Relaxed point defects in Cd2SnSiP4 (I-4)

Each is one defect in a periodic cell, named by the atoms that it adds and removes. Nearby atoms may have rearranged, and its site needn't be the most stable one. Unless it was free, the lattice is the bulk crystal's, which may come from another functional.

In in place of one Cd atom (Cd11InP24Si6Sn6, atomic moments summing to 0.5 μB), relaxed in HSE06:
48
Lattice="2.905 -8.7151 -5.5242 2.905 8.7151 -5.5242 8.7151 -2.905 5.5242" pbc="T T T"
Cd 5.812 -2.896 -8.274
Si 8.688 0.007 -8.261
P 4.226 -4.512 -7.014
P 7.366 -1.289 -6.976
P 4.255 1.283 -7.024
Cd 2.943 2.927 -5.581
Sn 5.797 -5.784 -5.539
Cd 2.892 -2.917 -5.497
Cd 8.69 -2.927 -5.491
Sn 5.797 0.006 -5.51
Cd 8.711 2.898 -5.53
Sn 5.813 5.836 -5.482
Sn 11.596 -0.053 -5.444
P 4.485 -7.341 -4.03
P 7.071 -4.255 -4.011
P 12.898 -4.205 -4.044
P 4.515 -1.575 -4.034
P 7.081 1.59 -4.037
P 4.511 4.251 -4.04
P 10.22 -1.606 -3.941
Cd 2.849 -5.741 -2.756
Cd 2.925 0.022 -2.765
Si 5.798 2.919 -2.758
Cd 8.709 -5.837 -2.733
Si 5.794 -2.903 -2.744
Si 11.573 -2.888 -2.737
Cd 8.672 0.031 -2.71
P 10.327 -10 -1.549
P 7.126 -7.441 -1.466
P 4.45 -4.176 -1.457
P 10.293 -4.226 -1.467
P 4.478 1.629 -1.458
P 10.292 1.648 -1.484
P 7.135 4.209 -1.469
P 1.328 -1.562 -1.428
P 7.117 -1.616 -1.449
In 11.597 -11.558 0.004
Sn 8.728 -2.901 -0.015
Cd 5.814 0.018 0.03
Sn 8.713 2.903 -0.011
P 10.08 -1.329 1.406
P 9.961 -7.065 1.515
P 7.416 -4.456 1.461
P 4.185 -1.295 1.511
P 7.458 1.329 1.496
Si 8.787 -0.04 2.701
Si 8.695 -5.752 2.767
Cd 5.806 -2.902 2.752

In in place of one Cd atom (Cd11InP24Si6Sn6, charge -1), relaxed in HSE06:
48
Lattice="2.905 -8.7151 -5.5242 2.905 8.7151 -5.5242 8.7151 -2.905 5.5242" pbc="T T T"
Cd 5.768 -2.873 -8.274
Cd 5.729 2.956 -8.302
Si 8.766 0.036 -8.196
P 4.2 -4.536 -7.019
P 7.347 -1.273 -6.989
P 4.211 1.264 -7.026
Sn 5.795 -5.785 -5.526
Cd 2.889 -2.927 -5.483
Cd 8.66 -2.889 -5.478
Sn 5.779 0.016 -5.508
Sn 12.186 -0.394 -5.057
P 12.862 -4.184 -4.063
P 7.071 1.629 -4.074
P 4.492 4.288 -4.058
P 4.542 -7.34 -3.973
P 7.093 -4.28 -3.984
P 4.519 -1.58 -4.024
P 10.226 -1.572 -3.961
Cd 2.899 0.015 -2.763
Cd 8.673 0.073 -2.758
Si 5.777 2.939 -2.781
Si 5.796 -2.921 -2.736
Si 11.51 -2.912 -2.729
Cd 8.632 -5.966 -2.633
P 10.254 -4.269 -1.46
P 7.132 -1.606 -1.476
P 4.467 1.64 -1.479
P 10.271 1.704 -1.495
P 7.095 4.244 -1.489
P 4.469 -4.201 -1.442
P 1.264 -1.471 -1.371
P 7.305 -7.693 -1.288
Cd 5.908 -5.931 -0.108
Cd 11.664 0.062 -0.097
In 11.507 -11.385 0.049
Sn 2.891 -2.858 -0.007
Sn 8.718 -2.898 -0.02
Cd 5.819 0.02 0.007
Sn 8.675 2.946 -0.035
P 7.37 -4.441 1.421
P 10.099 -1.319 1.364
P 4.143 -1.264 1.46
P 7.448 1.358 1.458
P 9.953 -6.95 1.611
Cd 5.708 -2.917 2.617
Si 8.765 -0.045 2.628
Si 8.657 -5.63 2.8
P 7.375 -1.326 3.743

Ru in place of one Cd atom (Cd11P24RuSi6Sn6, atomic moments summing to 1.5 μB), relaxed in r2SCAN:
48
Lattice="2.905 -8.7151 -5.5242 2.905 8.7151 -5.5242 8.7151 -2.905 5.5242" pbc="T T T"
Cd 5.816 -2.898 -8.278
Si 8.701 0.003 -8.255
P 4.363 1.426 -7.186
P 4.238 -4.514 -7.002
P 7.387 -1.296 -6.982
Sn 5.806 0.049 -5.57
Cd 2.957 2.891 -5.572
Cd 8.657 2.903 -5.57
Sn 5.795 5.767 -5.569
Cd 2.919 -8.654 -5.469
Sn 5.772 -5.82 -5.488
Cd 2.897 -2.958 -5.477
Cd 8.723 -2.925 -5.534
P 7.111 -4.244 -4.055
P 12.923 -4.239 -4.055
P 4.512 -1.554 -4.076
P 10.325 -1.587 -4.058
P 7.091 1.577 -4.028
P 4.505 4.235 -4.04
P 4.407 -7.268 -3.866
Ru 2.904 -5.809 -2.777
Si 5.783 -2.935 -2.812
Si 11.65 -2.888 -2.789
Cd 2.901 -0.007 -2.762
Cd 8.69 -0.03 -2.766
Si 5.786 2.899 -2.756
Cd 8.734 -5.798 -2.749
Si 11.633 2.889 -2.735
P 4.342 -4.329 -1.668
P 10.305 -10.012 -1.501
P 7.16 -7.426 -1.458
P 10.344 -4.185 -1.455
P 7.094 -1.661 -1.469
P 1.31 -1.588 -1.451
P 4.457 1.607 -1.459
P 10.279 1.597 -1.485
P 7.146 4.197 -1.498
Sn 8.76 -8.713 0.037
Sn 8.725 -2.911 -0.012
Cd 5.813 0.001 0.005
Sn 8.716 2.906 -0.011
P 7.442 -4.523 1.434
P 4.157 -1.318 1.448
P 10.031 -1.328 1.449
P 7.429 1.333 1.477
P 10.137 -7.258 1.655
Cd 5.814 -2.9 2.736
Si 8.735 0 2.745

Ru in place of one Cd atom (Cd11P24RuSi6Sn6, charge -2, atomic moments summing to 1.3 μB), relaxed in r2SCAN:
48
Lattice="2.905 -8.7151 -5.5242 2.905 8.7151 -5.5242 8.7151 -2.905 5.5242" pbc="T T T"
Cd 5.82 -2.901 -8.285
Si 8.616 0.072 -8.308
Ru 5.799 2.903 -8.105
P 4.309 1.408 -7.188
P 4.238 -4.516 -7.008
P 7.367 -1.272 -6.997
Sn 5.751 0.06 -5.589
Cd 2.959 2.876 -5.576
Cd 2.933 -8.672 -5.478
Sn 5.724 -5.884 -5.472
Cd 8.703 -2.903 -5.534
Cd 2.892 -2.967 -5.447
P 7.085 -4.25 -4.071
P 12.903 -4.239 -4.056
P 4.536 -1.572 -4.054
P 10.345 -1.577 -4.076
P 7.111 1.572 -4.073
P 4.526 4.238 -4.06
P 4.256 -7.209 -3.848
Cd 8.699 -5.802 -2.757
Si 5.797 -2.934 -2.769
Si 11.62 -2.902 -2.764
Cd 8.716 -0.019 -2.787
Si 5.812 2.889 -2.792
Cd 2.921 -0.02 -2.748
P 4.394 -4.328 -1.647
P 10.298 -10.006 -1.495
P 7.144 -7.445 -1.497
P 10.314 -4.221 -1.457
P 7.136 -1.632 -1.469
P 4.486 1.626 -1.484
P 10.299 1.603 -1.499
P 7.143 4.202 -1.508
P 1.327 -1.62 -1.449
Cd 5.795 -5.802 -0.073
Sn 2.961 -2.955 -0.061
Sn 8.788 -8.646 0.043
Sn 8.726 -2.922 0
Cd 5.797 -0.002 -0.001
Sn 8.725 2.904 -0.028
P 7.459 -4.534 1.461
P 4.118 -1.272 1.459
P 10.03 -1.33 1.464
P 7.427 1.333 1.466
P 10.245 -7.314 1.684
Si 8.798 -5.87 2.747
Cd 5.801 -2.871 2.726
Si 8.726 -0.001 2.751

Ru in place of one Cd atom (Cd11P24RuSi6Sn6, charge -1, atomic moments summing to 0.7 μB), relaxed in r2SCAN:
48
Lattice="2.905 -8.7151 -5.5242 2.905 8.7151 -5.5242 8.7151 -2.905 5.5242" pbc="T T T"
Cd 5.822 -2.918 -8.301
Si 8.661 0.03 -8.283
Ru 5.81 2.9 -8.113
P 4.309 1.375 -7.246
P 4.246 -4.522 -7.004
P 7.38 -1.303 -7.005
Cd 8.725 -2.927 -5.557
Sn 5.776 0.046 -5.617
Cd 2.974 2.867 -5.61
Cd 2.927 -8.657 -5.457
Sn 5.741 -5.848 -5.453
Cd 2.903 -2.984 -5.445
P 12.909 -4.263 -4.071
P 7.117 -4.241 -4.065
P 4.534 -1.551 -4.079
P 10.336 -1.607 -4.076
P 7.093 1.565 -4.07
P 4.525 4.232 -4.082
P 4.314 -7.231 -3.818
Si 5.829 -2.897 -2.803
Si 11.611 -2.948 -2.786
Cd 2.917 -0.015 -2.758
Cd 8.721 -0.02 -2.802
Si 5.791 2.886 -2.789
Cd 8.703 -5.82 -2.745
P 4.405 -4.29 -1.711
P 10.31 -10.014 -1.501
P 7.151 -7.453 -1.46
P 1.313 -1.596 -1.454
P 7.146 -1.621 -1.473
P 4.461 1.62 -1.464
P 10.297 1.594 -1.508
P 7.149 4.183 -1.523
P 10.318 -4.242 -1.446
Cd 5.76 -5.802 -0.079
Sn 2.938 -2.943 -0.084
Sn 8.736 -2.918 -0.012
Cd 5.81 0.003 -0.001
Sn 8.72 2.885 -0.035
Sn 8.795 -8.689 0.066
P 7.455 -4.535 1.43
P 4.144 -1.302 1.444
P 10.046 -1.33 1.444
P 7.432 1.327 1.475
P 10.23 -7.304 1.712
Cd 5.819 -2.894 2.727
Si 8.741 -0.007 2.745
Si 8.773 -5.852 2.759

Ru in place of one Cd atom (Cd11P24RuSi6Sn6, charge +2), relaxed in r2SCAN:
48
Lattice="2.905 -8.7151 -5.5242 2.905 8.7151 -5.5242 8.7151 -2.905 5.5242" pbc="T T T"
Cd 5.811 -2.883 -8.245
Si 8.694 0.01 -8.191
P 4.441 1.484 -7.115
P 4.229 -4.515 -7.021
P 7.382 -1.293 -6.939
Cd 2.901 -8.66 -5.511
Sn 5.786 -5.79 -5.534
Cd 2.921 -2.928 -5.534
Cd 8.742 -2.933 -5.512
Sn 5.857 0.036 -5.465
Cd 8.687 2.841 -5.492
Cd 2.945 2.928 -5.5
Sn 5.752 5.767 -5.48
P 7.105 -4.262 -4.056
P 4.486 -1.571 -4.054
P 10.339 -1.567 -4.051
P 12.966 -4.226 -4.048
P 4.497 4.226 -3.972
P 4.388 -7.229 -3.897
P 7.107 1.577 -3.945
Ru 2.908 -5.827 -2.79
Cd 8.775 -5.79 -2.777
Si 5.752 -2.989 -2.828
Si 11.697 -2.849 -2.814
Cd 8.676 -0.077 -2.711
Cd 2.901 -0.004 -2.747
Si 5.791 2.905 -2.692
Si 11.662 2.857 -2.682
P 4.276 -4.414 -1.599
P 10.308 -10.034 -1.544
P 7.184 -7.396 -1.461
P 10.383 -4.14 -1.48
P 10.288 1.57 -1.469
P 7.17 4.209 -1.472
P 7.034 -1.727 -1.441
P 1.34 -1.604 -1.435
P 4.459 1.585 -1.437
Sn 8.766 -8.752 -0.006
Sn 8.731 -2.928 -0.013
Cd 5.82 -0.008 0.021
Sn 8.742 2.914 0.005
P 7.496 -4.568 1.444
P 10.038 -1.351 1.445
P 4.141 -1.29 1.469
P 7.447 1.331 1.465
P 10.192 -7.302 1.602
Cd 5.816 -2.926 2.717
Si 8.744 -0.009 2.726

Ru in place of one Cd atom (Cd11P24RuSi6Sn6, charge +1, atomic moments summing to 0.7 μB), relaxed in r2SCAN:
48
Lattice="2.905 -8.7151 -5.5242 2.905 8.7151 -5.5242 8.7151 -2.905 5.5242" pbc="T T T"
Cd 5.82 -2.892 -8.269
Si 8.659 0.037 -8.199
Ru 5.813 2.892 -8.186
P 4.367 1.396 -7.158
P 4.239 -4.512 -7.021
P 7.376 -1.298 -6.949
Cd 2.9 -8.661 -5.494
Sn 5.768 -5.79 -5.498
Cd 2.921 -2.951 -5.501
Cd 8.739 -2.932 -5.521
Sn 5.822 0.034 -5.505
Cd 2.965 2.899 -5.533
Cd 8.674 2.875 -5.522
Sn 5.789 5.783 -5.509
P 12.942 -4.242 -4.055
P 4.503 -1.568 -4.052
P 7.118 -4.248 -4.046
P 10.335 -1.586 -4.048
P 7.097 1.574 -3.986
P 4.513 4.23 -4.009
P 4.335 -7.207 -3.883
Cd 8.747 -5.81 -2.762
Si 5.801 -2.938 -2.802
Si 11.649 -2.909 -2.795
Cd 2.912 -0.007 -2.74
Cd 8.696 -0.05 -2.74
Si 11.686 2.842 -2.698
Si 5.789 2.898 -2.718
P 4.347 -4.32 -1.633
P 10.312 -10.028 -1.538
P 10.345 -4.197 -1.461
P 10.3 1.571 -1.476
P 7.164 4.202 -1.49
P 7.172 -7.413 -1.443
P 7.097 -1.675 -1.441
P 1.333 -1.601 -1.432
P 4.456 1.603 -1.43
Sn 8.779 -8.748 0.022
Sn 8.74 -2.931 -0.001
Cd 5.815 -0.003 0.021
Sn 8.736 2.902 -0.011
P 7.495 -4.573 1.448
P 4.126 -1.268 1.475
P 10.05 -1.347 1.452
P 7.444 1.329 1.467
P 10.232 -7.332 1.631
Cd 5.815 -2.913 2.72
Si 8.747 -0.005 2.729

Ru in place of one Cd atom (Cd11P24RuSi6Sn6, charge +3, atomic moments summing to 0.7 μB), loosely relaxed in HSE06:
48
Lattice="2.905 -8.7151 -5.5242 2.905 8.7151 -5.5242 8.7151 -2.905 5.5242" pbc="T T T"
Cd 5.819 -2.9 -8.256
Si 8.704 0.007 -8.172
P 4.467 1.485 -7.143
P 4.221 -4.507 -7.029
P 7.368 -1.294 -6.944
Sn 5.787 -5.76 -5.563
Cd 2.905 -8.648 -5.507
Cd 2.918 -2.928 -5.537
Cd 8.746 -2.931 -5.508
Cd 8.686 2.838 -5.478
Cd 2.943 2.922 -5.499
Sn 5.722 5.771 -5.463
Sn 5.875 0.028 -5.449
P 12.976 -4.236 -4.053
P 4.476 -1.559 -4.052
P 7.095 -4.272 -4.047
P 10.353 -1.552 -4.029
P 4.506 4.205 -3.972
P 4.409 -7.199 -3.862
P 7.097 1.576 -3.939
Ru 2.91 -5.815 -2.803
Cd 8.79 -5.786 -2.778
Si 5.747 -2.981 -2.834
Si 11.711 -2.856 -2.817
Cd 2.893 0.015 -2.751
Cd 8.653 -0.084 -2.701
Si 5.791 2.901 -2.673
Si 11.651 2.851 -2.667
P 10.322 -10.042 -1.559
P 4.265 -4.407 -1.619
P 7.191 -7.383 -1.46
P 10.389 -4.132 -1.48
P 10.278 1.559 -1.467
P 7.171 4.219 -1.477
P 7.022 -1.734 -1.436
P 1.346 -1.609 -1.441
P 4.45 1.58 -1.424
Sn 8.764 -8.786 -0.034
Sn 8.733 -2.928 -0.026
Cd 5.821 -0.009 0.031
Sn 8.737 2.92 -0.007
P 7.516 -4.574 1.439
P 10.023 -1.354 1.437
P 4.131 -1.295 1.474
P 7.459 1.343 1.458
P 10.166 -7.324 1.624
Cd 5.827 -2.935 2.71
Si 8.745 -0.002 2.715

Ru in place of one Cd atom (Cd11P24RuSi6Sn6, charge +2), relaxed in HSE06:
48
Lattice="2.905 -8.7151 -5.5242 2.905 8.7151 -5.5242 8.7151 -2.905 5.5242" pbc="T T T"
Cd 5.812 -2.879 -8.247
Si 8.696 0.015 -8.186
P 4.447 1.477 -7.116
P 4.23 -4.518 -7.025
P 7.381 -1.286 -6.938
Sn 5.78 -5.777 -5.53
Cd 2.929 -2.928 -5.533
Cd 8.743 -2.929 -5.509
Sn 5.862 0.039 -5.472
Cd 8.683 2.837 -5.493
Cd 2.945 2.93 -5.498
Sn 5.745 5.767 -5.479
P 7.099 -4.258 -4.051
P 12.959 -4.229 -4.054
P 4.496 -1.564 -4.059
P 10.346 -1.563 -4.044
P 4.503 4.227 -3.971
P 4.392 -7.224 -3.896
P 7.101 1.571 -3.946
Ru 2.908 -5.829 -2.793
Cd 8.78 -5.786 -2.775
Si 5.749 -2.986 -2.824
Si 11.702 -2.849 -2.815
Cd 8.675 -0.077 -2.704
Cd 2.901 -0.003 -2.749
Si 5.789 2.901 -2.689
Si 11.662 2.854 -2.683
P 4.262 -4.403 -1.605
P 10.305 -10.031 -1.548
P 7.195 -7.4 -1.453
P 10.386 -4.135 -1.476
P 10.289 1.572 -1.465
P 7.169 4.204 -1.471
P 7.037 -1.735 -1.435
P 1.343 -1.611 -1.434
P 4.447 1.592 -1.429
Cd 11.612 -11.567 0.01
Sn 8.773 -8.764 -0.006
Sn 8.734 -2.934 -0.016
Cd 5.816 -0.006 0.021
Sn 8.742 2.913 0
P 7.502 -4.575 1.436
P 10.032 -1.356 1.441
P 4.13 -1.292 1.466
P 7.451 1.335 1.461
P 10.187 -7.311 1.604
Cd 5.816 -2.932 2.715
Si 8.743 -0.008 2.719

Ru in place of one Cd atom (Cd11P24RuSi6Sn6, charge +1, atomic moments summing to 0.8 μB), relaxed in HSE06:
48
Lattice="2.905 -8.7151 -5.5242 2.905 8.7151 -5.5242 8.7151 -2.905 5.5242" pbc="T T T"
Cd 5.821 -2.89 -8.274
Si 8.665 0.043 -8.201
Ru 5.812 2.894 -8.178
P 4.364 1.378 -7.158
P 4.242 -4.514 -7.021
P 7.377 -1.29 -6.954
Cd 2.902 -8.66 -5.489
Sn 5.761 -5.783 -5.492
Cd 2.926 -2.951 -5.496
Cd 8.738 -2.931 -5.523
Sn 5.822 0.034 -5.517
Cd 2.965 2.895 -5.537
Cd 8.672 2.877 -5.521
Sn 5.789 5.784 -5.513
P 12.933 -4.245 -4.061
P 4.514 -1.56 -4.052
P 7.11 -4.247 -4.045
P 10.341 -1.586 -4.048
P 7.088 1.569 -3.992
P 4.518 4.231 -4.016
P 4.344 -7.201 -3.878
Cd 8.747 -5.809 -2.759
Si 5.803 -2.931 -2.797
Si 11.647 -2.913 -2.794
Cd 2.909 -0.005 -2.739
Cd 8.696 -0.048 -2.741
Si 11.687 2.837 -2.7
Si 5.786 2.897 -2.72
P 4.351 -4.299 -1.631
P 10.309 -10.026 -1.535
P 10.344 -4.197 -1.457
P 10.298 1.573 -1.474
P 7.165 4.194 -1.488
P 7.181 -7.419 -1.432
P 7.101 -1.672 -1.439
P 1.334 -1.608 -1.431
P 4.444 1.613 -1.423
Sn 8.784 -8.758 0.025
Sn 8.738 -2.933 -0.006
Cd 5.812 0.002 0.022
Sn 8.736 2.898 -0.016
P 7.504 -4.576 1.444
P 10.041 -1.352 1.448
P 4.121 -1.274 1.473
P 7.449 1.332 1.467
P 10.222 -7.337 1.628
Cd 5.818 -2.919 2.72
Si 8.747 -0.006 2.728

Ru in place of one Cd atom (Cd11P24RuSi6Sn6, atomic moments summing to 1.5 μB), relaxed in HSE06:
48
Lattice="2.905 -8.7151 -5.5242 2.905 8.7151 -5.5242 8.7151 -2.905 5.5242" pbc="T T T"
Cd 5.814 -2.9 -8.282
Si 8.711 0.001 -8.257
P 4.353 1.402 -7.184
P 4.24 -4.521 -6.999
P 7.386 -1.292 -6.987
Sn 5.803 0.049 -5.583
Cd 2.956 2.885 -5.577
Cd 2.922 -8.653 -5.463
Sn 5.767 -5.818 -5.48
Cd 2.898 -2.96 -5.471
Cd 8.724 -2.921 -5.533
P 7.105 -4.241 -4.053
P 12.914 -4.242 -4.059
P 10.335 -1.585 -4.055
P 4.524 -1.547 -4.082
P 4.513 4.236 -4.051
P 7.082 1.575 -4.04
P 4.431 -7.276 -3.864
Ru 2.904 -5.808 -2.778
Si 5.786 -2.925 -2.807
Si 11.646 -2.896 -2.784
Cd 2.902 -0.008 -2.762
Cd 8.692 -0.024 -2.77
Si 5.785 2.898 -2.758
Cd 8.732 -5.799 -2.745
Si 11.627 2.892 -2.737
P 4.349 -4.301 -1.667
P 10.299 -10.007 -1.492
P 10.336 -4.187 -1.452
P 7.104 -1.654 -1.472
P 4.448 1.616 -1.454
P 10.277 1.6 -1.483
P 7.148 4.188 -1.495
P 7.168 -7.434 -1.447
P 1.31 -1.593 -1.45
Cd 5.747 -5.805 -0.054
Sn 2.895 -2.945 -0.053
Sn 8.768 -8.711 0.048
Sn 8.722 -2.913 -0.015
Cd 5.809 0.003 0.005
Sn 8.717 2.901 -0.013
P 7.442 -4.522 1.432
P 4.156 -1.33 1.446
P 10.023 -1.332 1.446
P 7.433 1.334 1.478
P 10.12 -7.246 1.657
Cd 5.817 -2.905 2.738
Si 8.733 -0.004 2.747

Ru in place of one Cd atom (Cd11P24RuSi6Sn6, charge -1, atomic moments summing to 0.8 μB), relaxed in HSE06:
48
Lattice="2.905 -8.7151 -5.5242 2.905 8.7151 -5.5242 8.7151 -2.905 5.5242" pbc="T T T"
Cd 5.822 -2.92 -8.306
Si 8.673 0.032 -8.286
Ru 5.809 2.904 -8.092
P 4.308 1.357 -7.248
P 4.248 -4.526 -7.002
P 7.383 -1.298 -7.011
Cd 8.726 -2.925 -5.559
Sn 5.773 0.045 -5.631
Cd 2.977 2.861 -5.62
Cd 2.937 -8.649 -5.444
Sn 5.737 -5.842 -5.445
Cd 2.897 -2.99 -5.436
P 12.901 -4.264 -4.076
P 7.112 -4.238 -4.066
P 10.344 -1.608 -4.075
P 4.544 -1.547 -4.088
P 7.082 1.563 -4.081
P 4.532 4.233 -4.091
P 4.34 -7.226 -3.812
Si 11.609 -2.955 -2.781
Si 5.831 -2.889 -2.8
Cd 2.916 -0.016 -2.76
Cd 8.721 -0.015 -2.807
Si 5.787 2.885 -2.789
Cd 8.7 -5.822 -2.743
P 4.405 -4.267 -1.712
P 10.308 -10.009 -1.493
P 1.313 -1.598 -1.453
P 7.153 -1.617 -1.476
P 4.447 1.629 -1.456
P 10.294 1.597 -1.508
P 7.152 4.174 -1.521
P 7.161 -7.462 -1.446
P 10.311 -4.243 -1.443
Cd 5.754 -5.792 -0.087
Sn 2.937 -2.943 -0.091
Sn 8.732 -2.92 -0.014
Cd 5.806 0.004 -0.003
Sn 8.721 2.881 -0.037
Sn 8.801 -8.695 0.075
P 7.458 -4.535 1.43
P 4.144 -1.314 1.442
P 10.039 -1.334 1.44
P 7.436 1.328 1.474
P 10.21 -7.305 1.713
Cd 5.823 -2.897 2.729
Si 8.741 -0.009 2.744
Si 8.771 -5.853 2.755

Ru in place of one Cd atom (Cd11P24RuSi6Sn6, charge -2), relaxed in HSE06:
48
Lattice="2.905 -8.7151 -5.5242 2.905 8.7151 -5.5242 8.7151 -2.905 5.5242" pbc="T T T"
Cd 5.827 0.073 -10.938
Cd 5.815 -2.916 -8.299
P 4.337 1.473 -7.297
P 4.24 -4.514 -6.973
P 7.377 -1.288 -7.021
Sn 5.754 0.096 -5.683
Cd 2.963 2.876 -5.634
Cd 8.692 -2.905 -5.538
Sn 5.724 -5.868 -5.423
Cd 2.889 -2.977 -5.395
P 7.089 -4.238 -4.056
P 10.334 -1.589 -4.07
P 4.557 -1.52 -4.092
P 7.068 1.585 -4.097
P 4.525 4.245 -4.095
P 12.875 -4.25 -4.048
P 4.371 -7.286 -3.773
Si 5.805 -8.719 -2.787
Ru 2.899 -5.798 -2.801
Si 5.785 -2.906 -2.788
Cd 2.908 -0.011 -2.769
Cd 8.698 0.004 -2.816
Si 5.78 2.896 -2.793
Cd 8.695 -5.794 -2.719
Si 11.621 -2.893 -2.749
P 4.354 -4.348 -1.77
P 10.289 -9.993 -1.455
P 7.152 -7.46 -1.456
P 1.289 -1.571 -1.452
P 7.133 -1.61 -1.485
P 4.448 1.634 -1.466
P 10.259 1.628 -1.497
P 7.125 4.2 -1.509
P 10.319 -4.213 -1.421
Sn 2.932 -2.978 -0.154
Cd 5.734 -5.774 -0.121
Sn 8.715 -2.893 -0.012
Cd 5.804 0.011 -0.002
Sn 8.691 2.907 -0.018
Sn 8.787 -8.646 0.104
P 7.408 -4.483 1.425
P 4.146 -1.352 1.409
P 10.016 -1.306 1.453
P 7.423 1.34 1.495
P 10.146 -7.225 1.765
Cd 5.803 -2.868 2.749
Si 8.709 -5.791 2.757
Si 8.724 0.003 2.78

Ru in place of one Cd atom (Cd11P24RuSi6Sn6, charge +4), relaxed in HSE06:
48
Lattice="2.905 -8.7151 -5.5242 2.905 8.7151 -5.5242 8.7151 -2.905 5.5242" pbc="T T T"
Cd 5.827 -2.898 -8.27
Si 8.693 0.019 -8.187
P 4.476 1.496 -7.167
P 4.211 -4.494 -7.058
P 7.359 -1.276 -6.947
Sn 5.778 -5.737 -5.592
Cd 8.745 -2.925 -5.519
Cd 8.686 2.83 -5.49
Cd 2.929 2.921 -5.512
Sn 5.709 5.776 -5.465
Sn 5.867 0.025 -5.432
P 7.082 -4.264 -4.051
P 13.001 -4.226 -4.074
P 4.453 -1.557 -4.048
P 10.356 -1.53 -4.021
P 4.492 4.192 -3.989
P 4.395 -7.171 -3.861
P 7.099 1.584 -3.945
Ru 2.906 -5.806 -2.815
Cd 8.788 -5.77 -2.789
Si 5.734 -2.976 -2.839
Si 11.724 -2.853 -2.84
Cd 2.88 0.03 -2.761
Cd 8.622 -0.096 -2.7
Si 11.633 2.846 -2.697
Si 5.792 2.909 -2.684
P 10.313 -10.027 -1.598
P 4.257 -4.413 -1.639
P 7.187 -7.38 -1.483
P 10.39 -4.111 -1.504
P 1.336 -1.63 -1.462
P 10.263 1.562 -1.491
P 7.168 4.224 -1.488
P 6.998 -1.732 -1.437
P 4.434 1.592 -1.442
Sn 8.75 -8.782 -0.059
Cd 11.613 -11.528 -0.022
Cd 11.623 -5.817 -0.042
Sn 8.727 -2.926 -0.043
Cd 5.798 -0.006 0.029
Sn 8.735 2.928 -0.017
P 7.502 -4.581 1.413
P 10.008 -1.35 1.43
P 7.437 1.36 1.434
P 4.114 -1.287 1.465
P 10.167 -7.327 1.633
Cd 5.825 -2.939 2.684
Si 8.73 0.021 2.682

Ru in place of one Cd atom (Cd11P24RuSi6Sn6, charge -4), loosely relaxed in HSE06:
48
Lattice="2.905 -8.7151 -5.5242 2.905 8.7151 -5.5242 8.7151 -2.905 5.5242" pbc="T T T"
Cd 5.877 -0.01 -10.972
Cd 5.84 -2.912 -8.256
Ru 5.795 2.882 -8.285
P 4.338 1.542 -7.227
P 4.237 -4.522 -6.966
P 7.368 -1.244 -6.994
Sn 5.714 0.116 -5.632
Cd 2.956 2.869 -5.551
Cd 8.66 -2.89 -5.501
Sn 5.676 -5.973 -5.435
Cd 2.902 -2.958 -5.383
P 7.052 -4.299 -4.067
P 10.358 -1.562 -4.065
P 7.136 1.576 -4.112
P 12.887 -4.237 -4.017
P 4.598 -1.588 -4.029
P 4.56 4.229 -4.044
P 4.241 -7.294 -3.781
Si 5.754 -8.655 -2.803
Cd 8.702 -0.019 -2.778
Si 5.857 2.874 -2.795
Cd 8.711 -5.791 -2.732
Si 5.749 -3.027 -2.724
Si 11.648 -2.841 -2.717
Cd 2.96 -0.038 -2.734
P 4.359 -4.506 -1.679
P 7.198 -7.483 -1.492
P 7.126 -1.67 -1.468
P 4.524 1.638 -1.488
P 10.286 1.616 -1.47
P 7.141 4.216 -1.482
P 10.311 -10.009 -1.427
P 10.337 -4.199 -1.433
P 1.375 -1.653 -1.425
Cd 5.859 -5.8 -0.093
Sn 3.042 -3.046 -0.087
Sn 8.725 -2.917 0.014
Cd 5.803 -0.011 -0.003
Sn 8.718 2.916 -0.002
Sn 8.835 -8.613 0.105
P 7.452 -4.497 1.499
P 4.124 -1.296 1.456
P 10.014 -1.331 1.498
P 7.439 1.325 1.487
P 10.222 -7.259 1.751
Si 8.784 -5.841 2.761
Cd 5.793 -2.836 2.761
Si 8.722 -0.006 2.799

Ru in place of one Cd atom (Cd11P24RuSi6Sn6, charge -3, atomic moments summing to 0.6 μB), loosely relaxed in HSE06:
48
Lattice="2.905 -8.7151 -5.5242 2.905 8.7151 -5.5242 8.7151 -2.905 5.5242" pbc="T T T"
Cd 5.843 0.049 -10.965
Cd 5.827 -2.904 -8.287
P 4.342 1.51 -7.263
P 4.24 -4.508 -6.98
P 7.37 -1.256 -7.016
Sn 5.725 0.102 -5.658
Cd 2.961 2.884 -5.606
Cd 8.676 -2.886 -5.529
Sn 5.705 -5.905 -5.438
Cd 2.894 -2.961 -5.397
P 7.069 -4.252 -4.066
P 4.568 -1.55 -4.058
P 10.348 -1.566 -4.078
P 7.096 1.582 -4.11
P 4.541 4.248 -4.078
P 12.878 -4.233 -4.04
P 4.309 -7.273 -3.795
Si 5.775 -8.676 -2.807
Ru 2.891 -5.806 -2.79
Si 5.761 -2.958 -2.755
Cd 2.924 -0.014 -2.757
Cd 8.7 -0.002 -2.806
Si 5.814 2.892 -2.804
Cd 8.7 -5.782 -2.735
Si 11.633 -2.856 -2.739
P 4.349 -4.414 -1.724
P 10.294 -9.988 -1.455
P 7.165 -7.457 -1.487
P 7.128 -1.63 -1.484
P 4.481 1.645 -1.486
P 10.27 1.63 -1.495
P 7.129 4.216 -1.505
P 10.326 -4.199 -1.437
P 1.322 -1.601 -1.448
Cd 5.782 -5.784 -0.113
Sn 2.981 -2.996 -0.129
Sn 8.719 -2.898 -0.008
Cd 5.802 0.011 -0.01
Sn 8.704 2.921 -0.021
Sn 8.801 -8.613 0.087
P 4.133 -1.314 1.423
P 7.424 -4.483 1.45
P 10.013 -1.308 1.464
P 7.431 1.345 1.482
P 10.177 -7.236 1.741
Si 8.745 -5.809 2.745
Cd 5.796 -2.846 2.742
Si 8.723 0.009 2.78
